Relaxed crystal structures

Ag4MnSO3 (P-3m1), relaxed in r2SCAN+rVV10:
{"group": "P-3m1", "cell": {"a": 5.632, "c": 11.327}, "sites": [["Ag", "2d", "1/3", "2/3", 0.1071], ["Ag", "6i", 0.1654, 0.8346, 0.8935], ["Mn", "2c", 0, 0, 0.3255], ["O", "6i", 0.1905, 0.8095, 0.6133], ["S", "2d", "1/3", "2/3", 0.665]]}

Ag4MnSO3 (Pm), relaxed in r2SCAN+rVV10:
{"group": "Pm", "cell": {"a": 6.132, "b": 4.917, "c": 8.894, "beta": 106.03}, "sites": [["Ag", "1a", 0, 0, 0], ["Ag", "1a", 0.072, 0, 0.3904], ["Ag", "1a", 0.3995, 0, 0.6822], ["Ag", "1a", 0.6238, 0, 0.4395], ["Ag", "1b", 0.0148, 0.5, 0.1776], ["Ag", "1b", 0.1854, 0.5, 0.7661], ["Ag", "1b", 0.4058, 0.5, 0.4266], ["Ag", "1b", 0.6939, 0.5, 0.7428], ["Mn", "2c", 0.5094, 0.2495, 0.0938], ["O", "1a", 0.3686, 0, 0.2043], ["O", "1a", 0.3947, 0, 0.9326], ["O", "1a", 0.7546, 0, 0.159], ["O", "1b", 0.2627, 0.5, 0.022], ["O", "1b", 0.6026, 0.5, 0.2603], ["O", "1b", 0.6595, 0.5, 0.9958], ["S", "1a", 0.8293, 0, 0.7119], ["S", "1b", 0.0571, 0.5, 0.4875]]}

Ag4MnSO3 (P1), relaxed in r2SCAN+rVV10:
{"group": "P1", "cell": {"a": 5.126, "b": 4.852, "c": 50.831, "alpha": 88.63, "beta": 92, "gamma": 120.92}, "sites": [["Mn", "1a", 0, 0, 0], ["Mn", "1a", -0.022, 0.007, 0.0676], ["Mn", "1a", -0.0003, 0.0064, 0.1341], ["Mn", "1a", 0.0191, -0.0032, 0.2006], ["Mn", "1a", 0.0406, -0.0048, 0.2671], ["Mn", "1a", 0.06, -0.014, 0.3336], ["Mn", "1a", 0.0742, -0.0147, 0.4014], ["Mn", "1a", 0.3929, 0.5733, 0.4361], ["S", "1a", 0.6282, 0.3238, 0.0359], ["O", "1a", 0.7023, 0.5362, 0.013], ["O", "1a", 0.7218, 0.5036, 0.0606], ["O", "1a", 0.2885, 0.0959, 0.0355], ["O", "1a", 0.7709, 0.1234, 0.0345], ["S", "1a", 0.3353, 0.6976, 0.1016], ["O", "1a", 0.2293, 0.5028, 0.0779], ["O", "1a", 0.2471, 0.5046, 0.1258], ["O", "1a", 0.6752, 0.9101, 0.1015], ["O", "1a", 0.2088, 0.9165, 0.1015], ["S", "1a", 0.6636, 0.3109, 0.1681], ["O", "1a", 0.755, 0.5095, 0.1443], ["O", "1a", 0.7671, 0.5002, 0.1922], ["O", "1a", 0.3237, 0.0987, 0.168], ["O", "1a", 0.7899, 0.0919, 0.168], ["S", "1a", 0.3761, 0.6865, 0.2346], ["O", "1a", 0.2704, 0.492, 0.2108], ["O", "1a", 0.2874, 0.4932, 0.2587], ["O", "1a", 0.716, 0.8989, 0.2345], ["O", "1a", 0.2496, 0.9055, 0.2345], ["S", "1a", 0.7044, 0.2998, 0.301], ["O", "1a", 0.7954, 0.4981, 0.2773], ["O", "1a", 0.8079, 0.4892, 0.3252], ["O", "1a", 0.3644, 0.0874, 0.301], ["O", "1a", 0.8309, 0.0809, 0.301], ["S", "1a", 0.4186, 0.6804, 0.3669], ["O", "1a", 0.3131, 0.4849, 0.3433], ["O", "1a", 0.3306, 0.4763, 0.3909], ["O", "1a", 0.7571, 0.8932, 0.3672], ["O", "1a", 0.2866, 0.892, 0.3675], ["S", "1a", 0.872, 0.5277, 0.4261], ["S", "1a", 0.1595, 0.5088, 0.9802], ["Ag", "1a", 0.8031, 0.2363, 0.9432], ["Ag", "1a", 0.478, 0.5568, 0.9434], ["Ag", "1a", 0.4301, -0.0945, 0.4804], ["Ag", "1a", 0.0945, 0.2318, 0.48], ["Ag", "1a", 0.7568, 0.5695, 0.4792], ["Ag", "1a", 0.7656, -0.0945, 0.5264], ["Ag", "1a", 0.0921, 0.5708, 0.5263], ["Ag", "1a", 0.4315, 0.2379, 0.5266], ["Ag", "1a", 0.0991, -0.0917, 0.573], ["Ag", "1a", 0.4306, 0.5743, 0.5726], ["Ag", "1a", 0.7651, 0.24, 0.573], ["Ag", "1a", 0.4337, -0.0901, 0.6195], ["Ag", "1a", 0.1012, 0.2438, 0.6194], ["Ag", "1a", 0.7668, 0.5769, 0.6192], ["Ag", "1a", 0.7693, -0.0873, 0.6659], ["Ag", "1a", 0.1016, 0.579, 0.6659], ["Ag", "1a", 0.4361, 0.2459, 0.6659], ["Ag", "1a", 0.1044, -0.0842, 0.7124], ["Ag", "1a", 0.4371, 0.5821, 0.7123], ["Ag", "1a", 0.7714, 0.2488, 0.7124], ["Ag", "1a", 0.4401, -0.0819, 0.7589], ["Ag", "1a", 0.1065, 0.2508, 0.759], ["Ag", "1a", 0.7722, 0.5843, 0.7588], ["Ag", "1a", 0.7757, -0.0797, 0.8055], ["Ag", "1a", 0.1082, 0.5873, 0.8052], ["Ag", "1a", 0.4421, 0.2539, 0.8055], ["Ag", "1a", 0.1119, -0.0784, 0.8521], ["Ag", "1a", 0.4431, 0.5913, 0.8518], ["Ag", "1a", 0.7776, 0.2574, 0.8518], ["Ag", "1a", 0.444, -0.0727, 0.8995], ["Ag", "1a", 0.1134, 0.2577, 0.8978], ["Ag", "1a", 0.7814, 0.5952, 0.8987]]}

Ag4MnSO3 (P1), relaxed in r2SCAN+rVV10:
{"group": "P1", "cell": {"a": 5.103, "b": 4.973, "c": 43.16, "alpha": 85.01, "beta": 93.7, "gamma": 121}, "sites": [["Mn", "1a", 0.3333, 0, 0], ["Mn", "1a", 0.0114, 0.3369, -0.0004], ["Mn", "1a", 0.6697, 0.6832, 0.001], ["O", "1a", 0.6655, 0.0129, 0.9777], ["O", "1a", -0.0426, 0.654, 0.9773], ["O", "1a", 0.3638, 0.3535, 0.9769], ["O", "1a", 0.0019, -0.0113, 0.0217], ["O", "1a", 0.3464, 0.662, 0.0217], ["O", "1a", 0.6789, 0.3561, 0.0313], ["S", "1a", 0.653, 0.3249, 0.0678], ["O", "1a", 0.8964, 0.617, 0.0798], ["O", "1a", 0.69, 0.0585, 0.0779], ["O", "1a", 0.3497, 0.2622, 0.0735], ["Mn", "1a", 0.008, 0.0005, 0.1059], ["Mn", "1a", 0.0395, -0.027, 0.1854], ["Mn", "1a", 0.0477, -0.0896, 0.2636], ["Mn", "1a", 0.0693, -0.1209, 0.3421], ["S", "1a", 0.3639, 0.664, 0.1492], ["O", "1a", 0.2548, 0.4712, 0.1227], ["O", "1a", 0.2805, 0.4722, 0.1788], ["O", "1a", 0.7059, 0.8739, 0.1483], ["O", "1a", 0.2348, 0.8773, 0.1477], ["S", "1a", 0.7026, 0.2593, 0.2265], ["O", "1a", 0.7935, 0.4739, 0.1989], ["O", "1a", 0.8015, 0.4261, 0.2553], ["O", "1a", 0.3608, 0.0454, 0.2263], ["O", "1a", 0.8316, 0.0477, 0.2262], ["S", "1a", 0.3999, 0.5709, 0.3043], ["O", "1a", 0.2964, 0.3921, 0.2767], ["O", "1a", 0.3171, 0.3629, 0.333], ["O", "1a", 0.7409, 0.7865, 0.3042], ["O", "1a", 0.266, 0.7774, 0.3046], ["S", "1a", 0.9333, 0.5244, 0.3836], ["S", "1a", -0.0802, 0.0005, 0.4413], ["S", "1a", 0.4369, 0.9526, 0.4988], ["Ag", "1a", 0.3775, 0.3753, 0.3983], ["Ag", "1a", 0.7518, 0.4374, 0.4564], ["Ag", "1a", 0.3562, 0.8404, 0.4271], ["Ag", "1a", 0.2211, 0.3626, 0.4849], ["Ag", "1a", 0.1367, -0.0582, 0.5436], ["Ag", "1a", -0.1718, 0.2835, 0.5419], ["Ag", "1a", 0.4906, 0.6029, 0.5442], ["Ag", "1a", -0.1567, -0.0916, 0.5976], ["Ag", "1a", 0.1689, 0.5699, 0.5973], ["Ag", "1a", 0.5092, 0.2425, 0.5973], ["Ag", "1a", 0.5301, -0.1266, 0.6516], ["Ag", "1a", -0.1357, 0.5392, 0.6524], ["Ag", "1a", 0.1982, 0.2067, 0.6523], ["Ag", "1a", 0.2218, -0.1607, 0.7068], ["Ag", "1a", -0.1134, 0.1718, 0.7067], ["Ag", "1a", 0.5536, 0.5064, 0.7066], ["Ag", "1a", -0.0893, -0.195, 0.7614], ["Ag", "1a", 0.2439, 0.4713, 0.7613], ["Ag", "1a", 0.5775, 0.1396, 0.7613], ["Ag", "1a", 0.5996, -0.2282, 0.816], ["Ag", "1a", -0.0658, 0.4377, 0.816], ["Ag", "1a", 0.2671, 0.1041, 0.816], ["Ag", "1a", 0.2902, -0.2634, 0.8708], ["Ag", "1a", -0.0419, 0.0702, 0.8707], ["Ag", "1a", 0.6244, 0.4048, 0.8704], ["Ag", "1a", -0.0225, -0.2974, 0.9245], ["Ag", "1a", 0.3147, 0.371, 0.9242], ["Ag", "1a", 0.6459, 0.0374, 0.9239]]}

Ag4MnSO3 (P1), relaxed in r2SCAN+rVV10:
{"group": "P1", "cell": {"a": 5.121, "b": 5.007, "c": 49.196, "alpha": 91.42, "beta": 90.89, "gamma": 121.96}, "sites": [["Mn", "1a", 0.333, 0, 0], ["Mn", "1a", -0.0007, 0.3282, -0.0026], ["Mn", "1a", 0.6726, 0.6847, -0.0027], ["O", "1a", 0.9938, 0.6643, 0.9787], ["O", "1a", 0.3637, 0.3205, 0.9778], ["O", "1a", 0.981, 0.0162, 0.0173], ["O", "1a", 0.3612, 0.6909, 0.0159], ["O", "1a", 0.6579, 0.3391, 0.0255], ["S", "1a", 0.6426, 0.3475, 0.0575], ["O", "1a", 0.9001, 0.6559, 0.0666], ["O", "1a", 0.67, 0.0905, 0.0672], ["O", "1a", 0.3459, 0.3038, 0.0631], ["Mn", "1a", 0.9948, 0.0549, 0.0902], ["Mn", "1a", 1.0317, 0.1091, 0.1599], ["Mn", "1a", 1.0439, 0.1251, 0.2283], ["Mn", "1a", 1.0795, 0.1672, 0.2966], ["Mn", "1a", 1.0969, 0.1793, 0.365], ["S", "1a", 0.3502, 0.7622, 0.1288], ["O", "1a", 0.2271, 0.5378, 0.1058], ["O", "1a", 0.2707, 0.6036, 0.1548], ["O", "1a", 0.6949, 0.9661, 0.1275], ["O", "1a", 0.2295, 0.9781, 0.1275], ["S", "1a", 0.697, 0.4356, 0.1961], ["O", "1a", 0.7861, 0.6234, 0.1721], ["O", "1a", 0.7985, 0.6317, 0.2214], ["O", "1a", 0.3524, 0.2183, 0.1959], ["O", "1a", 0.8251, 0.2265, 0.1959], ["S", "1a", 0.4022, 0.8281, 0.2644], ["O", "1a", 0.2936, 0.6187, 0.2404], ["O", "1a", 0.3198, 0.6547, 0.2897], ["O", "1a", 0.7466, 1.0445, 0.2642], ["O", "1a", 0.2743, 1.0374, 0.2643], ["S", "1a", 0.7484, 0.4949, 0.3326], ["O", "1a", 0.8381, 0.6832, 0.3086], ["O", "1a", 0.8468, 0.6936, 0.3579], ["O", "1a", 0.4044, 0.2763, 0.3324], ["O", "1a", 0.8812, 0.2907, 0.3327], ["S", "1a", 0.2361, 0.4893, 0.4035], ["S", "1a", 0.2482, 0.9676, 0.4551], ["S", "1a", 0.6995, 0.8843, 0.5083], ["Ag", "1a", 0.8256, 0.6951, 0.4154], ["Ag", "1a", 0.4416, 0.5631, 0.4615], ["Ag", "1a", 0.7993, 0.1896, 0.4404], ["Ag", "1a", 0.9847, 0.506, 0.5015], ["Ag", "1a", 0.3272, 0.1746, 0.5058], ["Ag", "1a", 0.0102, -0.1312, 0.5532], ["Ag", "1a", 0.3365, 0.5389, 0.5525], ["Ag", "1a", 0.6723, 0.2111, 0.5533], ["Ag", "1a", 0.3419, -0.1147, 0.6004], ["Ag", "1a", 0.01, 0.2209, 0.6003], ["Ag", "1a", 0.6747, 0.5528, 0.6004], ["Ag", "1a", 0.6782, -0.1003, 0.6479], ["Ag", "1a", 0.0108, 0.5662, 0.6483], ["Ag", "1a", 0.3445, 0.2327, 0.6482], ["Ag", "1a", 0.0128, -0.0871, 0.6959], ["Ag", "1a", 0.3478, 0.5798, 0.6958], ["Ag", "1a", 0.6806, 0.2451, 0.6958], ["Ag", "1a", 0.3491, -0.0747, 0.7435], ["Ag", "1a", 0.017, 0.2596, 0.7435], ["Ag", "1a", 0.6828, 0.5915, 0.7435], ["Ag", "1a", 0.6871, -0.0608, 0.7911], ["Ag", "1a", 0.0193, 0.6059, 0.7913], ["Ag", "1a", 0.3527, 0.272, 0.7913], ["Ag", "1a", 0.0217, -0.048, 0.839], ["Ag", "1a", 0.356, 0.6193, 0.8388], ["Ag", "1a", 0.689, 0.2847, 0.8389], ["Ag", "1a", 0.3598, -0.0359, 0.8867], ["Ag", "1a", 0.0231, 0.2972, 0.8867], ["Ag", "1a", 0.6907, 0.6331, 0.8866], ["Ag", "1a", 0.6938, -0.0212, 0.9356], ["Ag", "1a", 0.0285, 0.6439, 0.9329], ["Ag", "1a", 0.3616, 0.3114, 0.9327]]}

Ag4MnSO3 (P1), relaxed in r2SCAN+rVV10:
{"group": "P1", "cell": {"a": 5.141, "b": 4.904, "c": 37.338, "alpha": 89.74, "beta": 91.6, "gamma": 120.68}, "sites": [["Mn", "1a", 0.6667, 0, 0], ["Mn", "1a", 0.0004, 0.6648, 0.0008], ["Mn", "1a", 0.3341, 0.3332, 0.0019], ["O", "1a", 0.0195, -0.0149, 0.9722], ["O", "1a", 0.3193, 0.6574, 0.9752], ["O", "1a", 0.6781, 0.336, 0.9734], ["O", "1a", 0.2975, -0.001, 0.0304], ["O", "1a", -0.0167, 0.3269, 0.0276], ["O", "1a", 0.7005, 0.6863, 0.0276], ["Mn", "1a", 0.0221, 0.0205, 0.0713], ["S", "1a", 0.3999, 0.7136, 0.1176], ["O", "1a", 0.3118, 0.5041, 0.0863], ["O", "1a", 0.7366, 0.943, 0.1168], ["O", "1a", 0.2488, 0.9072, 0.1154], ["O", "1a", 0.3234, 0.5383, 0.151], ["Mn", "1a", 0.0715, 0.0373, 0.1624], ["S", "1a", 0.7393, 0.357, 0.2059], ["O", "1a", 0.8279, 0.5426, 0.173], ["O", "1a", 0.8434, 0.5573, 0.2379], ["O", "1a", 0.4018, 0.1444, 0.2058], ["O", "1a", 0.8684, 0.1417, 0.2064], ["Mn", "1a", 0.0911, 0.0466, 0.2527], ["S", "1a", 0.4483, 0.7456, 0.2953], ["O", "1a", 0.3341, 0.5291, 0.2643], ["O", "1a", 0.367, 0.5711, 0.3293], ["O", "1a", 0.783, 0.9506, 0.2942], ["O", "1a", 0.3199, 0.9575, 0.294], ["Ag", "1a", 0.1062, 0.0549, 0.3487], ["S", "1a", 0.9681, 0.6908, 0.3963], ["S", "1a", 0.803, 0.2416, 0.4777], ["S", "1a", 0.2794, 0.2532, 0.5462], ["Ag", "1a", 0.4308, 0.6053, 0.3941], ["Ag", "1a", 0.753, 0.7231, 0.4616], ["Ag", "1a", 0.3698, 0.048, 0.4371], ["Ag", "1a", -0.0862, 0.5823, 0.5346], ["Ag", "1a", 0.5479, 0.8657, 0.529], ["Ag", "1a", 0.2966, -0.0899, 0.5994], ["Ag", "1a", -0.0475, 0.2461, 0.5989], ["Ag", "1a", 0.6335, 0.5871, 0.6003], ["Ag", "1a", 0.6333, -0.0706, 0.662], ["Ag", "1a", -0.0325, 0.5954, 0.6619], ["Ag", "1a", 0.2985, 0.2615, 0.6626], ["Ag", "1a", -0.028, -0.0578, 0.7252], ["Ag", "1a", 0.3056, 0.6099, 0.7252], ["Ag", "1a", 0.6386, 0.2763, 0.7252], ["Ag", "1a", 0.3126, -0.0437, 0.7883], ["Ag", "1a", -0.021, 0.2896, 0.7882], ["Ag", "1a", 0.6457, 0.6232, 0.7882], ["Ag", "1a", 0.652, -0.0296, 0.8514], ["Ag", "1a", -0.0145, 0.6366, 0.8512], ["Ag", "1a", 0.3185, 0.3046, 0.8513], ["Ag", "1a", -0.0088, -0.0168, 0.9127], ["Ag", "1a", 0.3238, 0.6499, 0.9134], ["Ag", "1a", 0.6584, 0.3168, 0.9129]]}

Ag4MnSO3 (P1), relaxed in r2SCAN+rVV10:
{"group": "P1", "cell": {"a": 5.148, "b": 4.902, "c": 42.688, "alpha": 87.54, "beta": 92.56, "gamma": 120.61}, "sites": [["Mn", "1a", 0.667, 0, 0], ["Mn", "1a", -0.0001, 0.6633, 0.0006], ["Mn", "1a", 0.3354, 0.332, 0.0017], ["O", "1a", 0.0212, 0.9966, 0.9759], ["O", "1a", 0.3206, 0.6661, 0.9784], ["O", "1a", 0.6844, 0.3442, 0.9764], ["O", "1a", 0.2963, 0.9882, 0.0267], ["O", "1a", 0.9768, 0.3168, 0.0247], ["O", "1a", 0.6984, 0.6758, 0.0241], ["Mn", "1a", 0.0223, 0.0104, 0.0614], ["S", "1a", 0.4033, 0.6913, 0.1027], ["O", "1a", 0.3131, 0.4884, 0.0756], ["O", "1a", 0.74, 0.9187, 0.1017], ["O", "1a", 0.2547, 0.8876, 0.1008], ["O", "1a", 0.3278, 0.5083, 0.1321], ["Mn", "1a", 0.0752, 0.0036, 0.1411], ["S", "1a", 0.7412, 0.3074, 0.1799], ["O", "1a", 0.8311, 0.5056, 0.1514], ["O", "1a", 0.8465, 0.494, 0.2083], ["O", "1a", 0.4038, 0.0977, 0.1799], ["O", "1a", 0.8667, 0.0889, 0.18], ["Mn", "1a", 0.0933, -0.0146, 0.2197], ["S", "1a", 0.447, 0.6591, 0.258], ["O", "1a", 0.3499, 0.4796, 0.2291], ["O", "1a", 0.3459, 0.4522, 0.2859], ["O", "1a", 0.7848, 0.866, 0.2592], ["O", "1a", 0.3218, 0.8774, 0.2579], ["Mn", "1a", 0.1268, -0.0311, 0.2989], ["S", "1a", 0.7738, 0.2377, 0.3366], ["O", "1a", 0.866, 0.4966, 0.3135], ["O", "1a", 0.469, -0.0272, 0.3292], ["O", "1a", 0.9909, 0.125, 0.3394], ["S", "1a", 0.7339, 0.3969, 0.379], ["S", "1a", 0.2943, 0.3954, 0.4324], ["S", "1a", 0.8363, 0.8479, 0.4935], ["Ag", "1a", 0.1649, -0.0534, 0.3917], ["Ag", "1a", 0.6968, 0.972, 0.4234], ["Ag", "1a", 0.445, 0.2212, 0.4834], ["Ag", "1a", 0.0394, 0.6031, 0.4601], ["Ag", "1a", 0.1685, 0.1606, 0.5415], ["Ag", "1a", 0.8301, 0.4799, 0.5397], ["Ag", "1a", 0.4828, 0.8203, 0.5389], ["Ag", "1a", 0.8493, 0.1361, 0.5947], ["Ag", "1a", 0.1882, 0.799, 0.5948], ["Ag", "1a", 0.5183, 0.4682, 0.5948], ["Ag", "1a", 0.5421, 0.1135, 0.65], ["Ag", "1a", 0.8752, 0.7808, 0.6492], ["Ag", "1a", 0.2087, 0.4471, 0.6501], ["Ag", "1a", 0.2323, 0.0932, 0.7047], ["Ag", "1a", 0.8993, 0.4281, 0.7047], ["Ag", "1a", 0.568, 0.7607, 0.7047], ["Ag", "1a", 0.9236, 0.0751, 0.7597], ["Ag", "1a", 0.2572, 0.7414, 0.7597], ["Ag", "1a", 0.59, 0.4077, 0.7597], ["Ag", "1a", 0.6141, 0.0541, 0.8148], ["Ag", "1a", 0.9469, 0.7209, 0.8147], ["Ag", "1a", 0.2807, 0.3875, 0.8148], ["Ag", "1a", 0.3046, 0.0338, 0.8698], ["Ag", "1a", 0.9715, 0.3674, 0.8698], ["Ag", "1a", 0.6378, 0.7007, 0.8699], ["Ag", "1a", -0.0048, 0.0145, 0.9236], ["Ag", "1a", 0.3275, 0.6808, 0.9242], ["Ag", "1a", 0.6614, 0.3476, 0.9236]]}

Ag4MnSO3 (P1), relaxed in r2SCAN+rVV10:
{"group": "P1", "cell": {"a": 5.154, "b": 4.918, "c": 48.702, "alpha": 89.15, "beta": 90.24, "gamma": 121.27}, "sites": [["Mn", "1a", 0.667, 0, 0], ["Mn", "1a", 0.0004, 0.6617, 0.0003], ["Mn", "1a", 0.3358, 0.3302, 0.0005], ["O", "1a", 0.0265, 0.9927, 0.9788], ["O", "1a", 0.3262, 0.6656, 0.9807], ["O", "1a", 0.6958, 0.3385, 0.9788], ["O", "1a", 0.2885, 0.9909, 0.0229], ["O", "1a", 0.9714, 0.3217, 0.0224], ["O", "1a", 0.6834, 0.671, 0.0208], ["Mn", "1a", -0.0098, 0.0098, 0.0523], ["S", "1a", 0.3169, 0.6533, 0.081], ["O", "1a", 0.6665, 0.8921, 0.0827], ["O", "1a", 0.1872, 0.876, 0.0833], ["O", "1a", 0.2323, 0.4685, 0.1074], ["Mn", "1a", -0.0203, -0.0222, 0.1177], ["S", "1a", 0.637, 0.2845, 0.1525], ["O", "1a", 0.7373, 0.4828, 0.1277], ["O", "1a", 0.7321, 0.4721, 0.1776], ["O", "1a", 0.2973, 0.0728, 0.1525], ["O", "1a", 0.7624, 0.0682, 0.1526], ["Mn", "1a", -0.0207, -0.0351, 0.1865], ["S", "1a", 0.3223, 0.6476, 0.2214], ["O", "1a", 0.2256, 0.4571, 0.1966], ["O", "1a", 0.2241, 0.4522, 0.2465], ["O", "1a", 0.662, 0.8599, 0.2213], ["O", "1a", 0.197, 0.864, 0.2213], ["Mn", "1a", -0.0209, -0.0448, 0.2553], ["S", "1a", 0.633, 0.2624, 0.2898], ["O", "1a", 0.725, 0.4561, 0.2647], ["O", "1a", 0.7397, 0.4561, 0.3144], ["O", "1a", 0.2932, 0.0524, 0.2908], ["O", "1a", 0.7575, 0.0455, 0.2896], ["Mn", "1a", -0.0376, -0.0623, 0.3246], ["S", "1a", 0.3254, 0.6563, 0.3585], ["O", "1a", 0.2266, 0.4044, 0.3385], ["O", "1a", 0.6328, -0.0764, 0.3523], ["O", "1a", 0.1109, 0.769, 0.3608], ["S", "1a", 0.3676, 0.4812, 0.3962], ["S", "1a", 0.8303, 0.4865, 0.4465], ["S", "1a", 0.2813, 0.0718, 0.5022], ["Ag", "1a", -0.0481, -0.1019, 0.4062], ["Ag", "1a", 0.4533, 0.918, 0.4335], ["Ag", "1a", 0.1446, 0.2333, 0.4573], ["Ag", "1a", 0.5842, 0.7556, 0.4968], ["Ag", "1a", -0.0849, 0.4353, 0.4997], ["Ag", "1a", 0.6011, 0.0879, 0.5487], ["Ag", "1a", -0.0798, 0.7536, 0.5484], ["Ag", "1a", 0.2586, 0.4229, 0.5476], ["Ag", "1a", 0.2727, 0.0791, 0.5963], ["Ag", "1a", -0.0589, 0.4131, 0.5961], ["Ag", "1a", 0.6048, 0.7439, 0.5962], ["Ag", "1a", -0.0495, 0.0684, 0.6444], ["Ag", "1a", 0.2841, 0.7348, 0.6444], ["Ag", "1a", 0.618, 0.4017, 0.6444], ["Ag", "1a", 0.6282, 0.0578, 0.6927], ["Ag", "1a", -0.0376, 0.7251, 0.6926], ["Ag", "1a", 0.2953, 0.3908, 0.6926], ["Ag", "1a", 0.3068, 0.0477, 0.7408], ["Ag", "1a", -0.0269, 0.3811, 0.7407], ["Ag", "1a", 0.6397, 0.7144, 0.7408], ["Ag", "1a", -0.0156, 0.0376, 0.789], ["Ag", "1a", 0.317, 0.7041, 0.789], ["Ag", "1a", 0.6511, 0.3711, 0.789], ["Ag", "1a", 0.6617, 0.0269, 0.8372], ["Ag", "1a", -0.0053, 0.6938, 0.8373], ["Ag", "1a", 0.3287, 0.3607, 0.8372], ["Ag", "1a", 0.3401, 0.0166, 0.8855], ["Ag", "1a", 0.0072, 0.3502, 0.8855], ["Ag", "1a", 0.6722, 0.6836, 0.8856], ["Ag", "1a", 0.0176, 0.0071, 0.9327], ["Ag", "1a", 0.3503, 0.6737, 0.9332], ["Ag", "1a", 0.6844, 0.3399, 0.9326]]}

MnAg6O2 (P-3m1), relaxed in r2SCAN+rVV10:
{"group": "P-3m1", "cell": {"a": 2.902, "c": 18.171}, "sites": [["Mn", "1a", 0, 0, 0], ["O", "2d", "1/3", "2/3", 0.0549], ["Ag", "2d", "1/3", "2/3", 0.1809], ["Ag", "2c", 0, 0, 0.307], ["Ag", "2d", "2/3", "1/3", 0.4358]]}

Ag4MnSO3 (P-1), relaxed in r2SCAN+rVV10:
{"group": "P-1", "cell": {"a": 4.711, "b": 4.848, "c": 45.387, "alpha": 89.11, "beta": 89.76, "gamma": 89.25}, "sites": [["Ag", "2i", 0.2419, 0.276, 0.2581], ["Ag", "2i", 0.243, 0.292, 0.1948], ["Ag", "2i", 0.2439, 0.7961, 0.1628], ["Ag", "2i", 0.245, 0.3033, 0.1298], ["Ag", "2i", 0.2462, 0.8093, 0.0974], ["Ag", "2i", 0.2474, 0.3149, 0.065], ["Ag", "2i", 0.2487, 0.8203, 0.0324], ["Ag", "2i", 0.2499, 0.3255, 0], ["Ag", "2i", 0.2514, 0.8305, 0.9675], ["Ag", "2i", 0.2524, 0.3356, 0.9352], ["Ag", "2i", 0.2537, 0.841, 0.9028], ["Ag", "2i", 0.2549, 0.3469, 0.8703], ["Ag", "2i", 0.2582, 0.3586, 0.741], ["Ag", "2i", 0.2559, 0.8518, 0.8385], ["Ag", "2i", 0.2572, 0.3548, 0.8051], ["Ag", "2i", 0.2571, 0.8605, 0.7747], ["Mn", "2i", 0.0973, 0.6103, 0.4648], ["Mn", "2i", 0.0972, 0.6237, 0.3314], ["Mn", "2i", 0.2415, 0.782, 0.2276], ["Mn", "2i", 0.4011, 0.5714, 0.6015], ["O", "2i", 0.1499, 0.1718, 0.6016], ["O", "2i", 0.1843, 0.6536, 0.6942], ["O", "2i", 0.2077, 0.658, 0.6422], ["O", "2i", 0.2053, 0.6759, 0.5089], ["O", "2i", 0.2141, 0.6691, 0.5606], ["O", "2i", 0.2438, 0.1469, 0.3982], ["O", "2i", 0.2576, 0.0912, 0.6684], ["O", "2i", 0.2622, 0.1103, 0.5343], ["O", "2i", 0.2867, 0.7133, 0.3721], ["O", "2i", 0.288, 0.7042, 0.424], ["O", "2i", 0.3516, 0.2206, 0.4662], ["O", "2i", 0.3637, 0.2493, 0.3301], ["S", "2i", 0.1591, 0.8582, 0.3981], ["S", "2i", 0.2481, 0.7837, 0.28], ["S", "2i", 0.3271, 0.7952, 0.669], ["S", "2i", 0.3392, 0.817, 0.5342]]}
